Relaxed crystal structures

Y16Mg3Ni4Al (R3m), relaxed in r2SCAN:
{"group": "R3m", "cell": {"a": 9.681, "c": 23.47}, "sites": [["Y", "3a", 0, 0, 0], ["Y", "9b", 0.123, 0.877, 0.6586], ["Y", "9b", 0.1267, 0.8733, 0.4083], ["Y", "9b", 0.2031, 0.7969, 0.7942], ["Y", "9b", 0.2086, 0.7914, 0.9498], ["Y", "9b", 0.2091, 0.7909, 0.1999], ["Mg", "9b", 0.2298, 0.7702, 0.5362], ["Ni", "3a", 0, 0, 0.2029], ["Ni", "9b", 0.1443, 0.8557, 0.0599], ["Al", "3a", 0, 0, 0.7637]]}

CrNiAs (P-62m), relaxed in r2SCAN:
{"group": "P-62m", "cell": {"a": 6.208, "c": 3.635}, "sites": [["Cr", "3f", 0.4063, 0, 0], ["Ni", "3g", 0.7461, 0, 0.5], ["As", "1a", 0, 0, 0], ["As", "2d", "1/3", "2/3", 0.5]]}
